Relaxed point defects in Al2SbP (I-42d)

Each is one defect in a periodic cell, named by the atoms that it adds and removes. Nearby atoms may have rearranged, and its site needn't be the most stable one. Unless it was free, the lattice is the bulk crystal's, which may come from another functional.

Sb in place of one Al atom (Al63P32Sb33, charge +2), relaxed in r2SCAN:
128
Lattice="0 -11.6555 -11.5711 -11.6555 0 -11.5711 11.6555 0 -11.5711" pbc="T T T"
Al -1.52 -10.501 -30.308
Sb 2.904 -8.747 -28.912
Al -4.595 -10.209 -27.487
Al 1.223 -10.195 -27.456
Al -1.223 -7.279 -27.465
Sb -2.915 -11.646 -26.031
P -0.003 -8.736 -26.023
P 5.819 -8.741 -26.03
Sb 2.909 -5.834 -26.039
Al -7.25 -10.012 -24.632
Al -1.458 -9.972 -24.58
Al 4.359 -9.971 -24.586
Al -4.36 -7.511 -24.591
Al 1.461 -7.509 -24.582
Al -1.457 -4.155 -24.589
Sb -5.818 -11.651 -23.139
Sb -0.001 -11.651 -23.137
Sb 5.818 -11.653 -23.142
P -2.916 -8.738 -23.14
P 2.912 -8.74 -23.138
P 8.709 -8.731 -23.143
Sb -0.005 -5.829 -23.142
Sb 5.821 -5.821 -23.132
P 2.916 -2.93 -23.147
Sb -10.038 -10.192 -21.678
Al -4.132 -10.196 -21.695
Al 1.682 -10.198 -21.696
Al 7.482 -10.198 -21.697
Al -1.684 -7.283 -21.694
Al 4.137 -7.282 -21.697
Al -7.475 -7.237 -21.662
Al -4.15 -4.38 -21.693
Al 1.681 -4.389 -21.704
Al -1.739 -1.5 -21.645
Sb -5.825 -8.741 -20.255
Sb -0.002 -8.739 -20.255
Sb -0.002 -2.921 -20.261
P -2.914 -11.652 -20.249
P 2.912 -11.652 -20.249
Sb 5.818 -8.739 -20.249
P -2.918 -5.83 -20.249
P 2.91 -5.826 -20.249
P 8.732 -5.811 -20.237
Sb 5.832 -2.912 -20.228
P 2.978 -0.1 -20.173
Sb 11.508 -8.653 -20.113
Al -7.241 -10.386 -18.759
Al -1.453 -10.418 -18.812
Al 4.365 -10.423 -18.805
Al -4.373 -7.052 -18.798
Al 1.448 -7.06 -18.811
Al 7.265 -7.056 -18.809
Al -10.152 -7.012 -18.75
Al -7.274 -4.581 -18.793
Al -1.471 -4.594 -18.803
Al 4.364 -4.604 -18.806
Al 1.403 -1.281 -18.752
Al -4.393 -1.249 -18.798
P -0.002 -11.652 -17.366
P 5.823 -11.651 -17.361
Sb -2.917 -8.744 -17.364
Sb 2.909 -8.736 -17.36
Sb 8.744 -8.715 -17.351
P -5.829 -5.826 -17.354
P -0.002 -5.818 -17.369
P 5.822 -5.824 -17.355
Sb -2.918 -2.912 -17.355
Sb 8.738 -2.909 -17.35
P 11.649 -5.815 -17.347
Sb 2.927 -2.921 -17.341
P -0.007 -0.008 -17.323
P 5.843 -0.001 -17.337
Al -4.591 -10.178 -15.902
Al 1.223 -10.19 -15.935
Al -7.053 -7.279 -15.907
Al -1.252 -7.263 -15.939
Al 4.595 -7.292 -15.922
Al -10.413 -4.361 -15.908
Al -4.598 -4.366 -15.911
Al 1.21 -4.367 -15.911
Al 7.052 -4.365 -15.91
Al -7.049 -1.464 -15.921
Al -1.25 -1.475 -15.889
Al 4.595 -1.449 -15.898
Sb 2.909 -11.648 -14.489
P -0.011 -8.723 -14.497
P 5.838 -8.736 -14.473
Sb -2.919 -5.825 -14.465
Sb 2.925 -5.82 -14.475
Sb 8.736 -5.823 -14.468
P -5.828 -2.91 -14.463
P -0.002 -2.916 -14.451
P 5.824 -2.911 -14.459
Sb 2.908 0 -14.462
Sb 8.754 -0.016 -14.462
Al -1.52 -9.882 -13.08
Al 1.402 -7.458 -13.068
Al -10.137 -1.719 -13.067
Al -4.392 -7.489 -13.028
Al -7.279 -4.158 -13.033
Al -1.476 -4.139 -13.022
Al 4.361 -4.134 -13.014
Al -4.364 -1.683 -13.028
Al 1.452 -1.677 -13.01
Al 7.273 -1.679 -13.01
Sb 11.529 -0.065 -11.705
P 2.961 -8.654 -11.644
Sb -0.005 -5.811 -11.565
Sb 5.828 -5.825 -11.588
P -2.917 -2.905 -11.569
P 2.907 -2.911 -11.567
P 8.735 -2.921 -11.576
Al -1.745 -7.223 -10.184
Al -7.467 -1.499 -10.17
Al -4.149 -4.361 -10.135
Al 1.679 -4.353 -10.116
Al 4.137 -1.45 -10.124
Al -1.683 -1.447 -10.127
P 2.911 -5.812 -8.671
Sb -0.006 -2.907 -8.677
Sb 5.82 -2.916 -8.691
P 8.714 -0.001 -8.675
Al -1.453 -4.577 -7.229
Al -4.361 -1.221 -7.228
Al 1.457 -1.227 -7.238
Sb 2.911 -2.905 -5.785
Al -1.219 -1.458 -4.355
P -0.003 -2.909 -2.89

Al in place of one Sb atom (Al65P32Sb31, charge -2), relaxed in r2SCAN:
128
Lattice="0 -11.6555 -11.5711 -11.6555 0 -11.5711 11.6555 0 -11.5711" pbc="T T T"
Al -1.451 -10.425 -30.417
Sb -2.908 -8.752 -28.941
P 0.001 -5.84 -28.935
Al -4.601 -10.191 -27.49
Al 1.23 -10.198 -27.495
Al -1.241 -7.288 -27.491
Sb 2.915 -11.653 -26.041
P 0 -8.741 -26.038
Al -7.314 -9.971 -24.598
Al -1.462 -9.975 -24.596
Al 4.378 -9.977 -24.584
Al -4.376 -7.504 -24.594
Al 1.455 -7.499 -24.588
Al -1.464 -4.118 -24.595
Al -11.655 -11.652 -23.137
Sb -5.84 -11.652 -23.139
Sb -0.001 -11.654 -23.14
P -8.732 -8.731 -23.136
P -2.917 -8.741 -23.145
P 2.913 -8.739 -23.141
Sb -5.828 -5.825 -23.136
Sb -0.002 -5.815 -23.142
Al -10.012 -10.317 -21.816
Al -1.641 -1.337 -21.818
Al -4.153 -10.203 -21.698
Al 1.681 -10.197 -21.692
Al 7.548 -10.204 -21.695
Al -7.518 -7.287 -21.707
Al -1.682 -7.273 -21.703
Al 4.15 -7.274 -21.695
Al -4.139 -4.364 -21.707
Al 1.681 -4.342 -21.689
Sb -11.62 -8.774 -20.294
Sb 5.831 -8.747 -20.262
Sb -0.036 -2.88 -20.295
P -2.914 -11.654 -20.243
P 2.914 -11.653 -20.243
P -8.726 -11.633 -20.234
Sb -5.83 -8.74 -20.248
Sb -0.004 -8.737 -20.249
P -8.744 -5.83 -20.246
P -2.914 -5.822 -20.247
P 2.91 -5.823 -20.249
P -2.928 -0.021 -20.235
Al -7.276 -10.44 -18.796
Al -1.453 -10.421 -18.791
Al 4.374 -10.411 -18.799
Al -10.227 -7.083 -18.829
Al -4.368 -7.063 -18.803
Al 1.458 -7.055 -18.799
Al 7.282 -7.066 -18.808
Al -7.29 -4.589 -18.802
Al -1.431 -4.57 -18.83
Al 4.372 -4.588 -18.808
Al -4.381 -1.212 -18.796
Al 1.45 -1.229 -18.846
Sb -8.741 -8.739 -17.363
P -5.829 -5.826 -17.355
P -0.002 -5.813 -17.366
P 5.827 -5.827 -17.36
Sb -2.917 -2.913 -17.363
Sb 2.907 -2.902 -17.37
P 0 0 -17.37
P -5.813 -11.654 -17.346
P -0.001 -11.654 -17.34
Sb -2.913 -8.74 -17.346
Sb 2.907 -8.742 -17.348
Sb -8.745 -2.911 -17.344
Al -4.572 -10.221 -15.884
Al 1.233 -10.195 -15.874
Al -7.062 -7.29 -15.907
Al -1.211 -7.28 -15.916
Al 4.594 -7.284 -15.912
Al -10.446 -4.371 -15.914
Al -4.595 -4.362 -15.907
Al 1.239 -4.365 -15.92
Al 7.061 -4.369 -15.913
Al -1.232 -1.456 -15.924
Al 4.599 -1.461 -15.92
Al -7.085 -1.432 -15.882
P -5.821 -8.742 -14.461
P -0.012 -8.722 -14.473
P 5.825 -8.743 -14.465
Sb -8.743 -5.823 -14.467
Sb -2.915 -5.83 -14.467
Sb 2.909 -5.825 -14.465
Sb 8.743 -5.828 -14.465
P -11.646 -2.929 -14.472
P -5.835 -2.911 -14.459
P -0.001 -2.913 -14.466
P 5.828 -2.91 -14.466
Sb -2.918 -0.002 -14.47
Sb -2.884 -11.626 -14.424
Sb -8.775 -0.028 -14.422
Al -4.358 -7.519 -13.002
Al 1.461 -7.534 -13.023
Al -1.456 -4.156 -13.016
Al -7.299 -4.135 -13.002
Al 4.374 -4.149 -13.024
Al -4.379 -1.677 -13.011
Al 1.46 -1.678 -13.023
Al 7.312 -1.682 -13.028
Al -1.334 -10.027 -12.908
Al -10.322 -1.627 -12.904
P -2.912 -8.741 -11.58
Sb -5.828 -5.827 -11.582
Sb 0.002 -5.837 -11.569
P -8.745 -2.914 -11.578
P -2.914 -2.915 -11.568
P 2.915 -2.911 -11.573
P 8.73 -2.921 -11.566
Sb 5.84 0 -11.569
Al -1.682 -7.314 -10.119
Al -4.15 -4.382 -10.124
Al 1.681 -4.378 -10.13
Al -7.547 -1.451 -10.124
Al -1.683 -1.457 -10.12
Al 4.152 -1.449 -10.127
P -2.91 -5.833 -8.679
Sb -5.832 -2.908 -8.691
Sb 0.001 -2.915 -8.677
Sb 5.827 -2.912 -8.677
Al -1.459 -4.601 -7.228
Al -4.375 -1.243 -7.229
Al 1.451 -1.23 -7.22
Sb -2.907 -2.911 -5.779
P 5.812 0.001 -5.773
Al -1.234 -1.457 -4.304
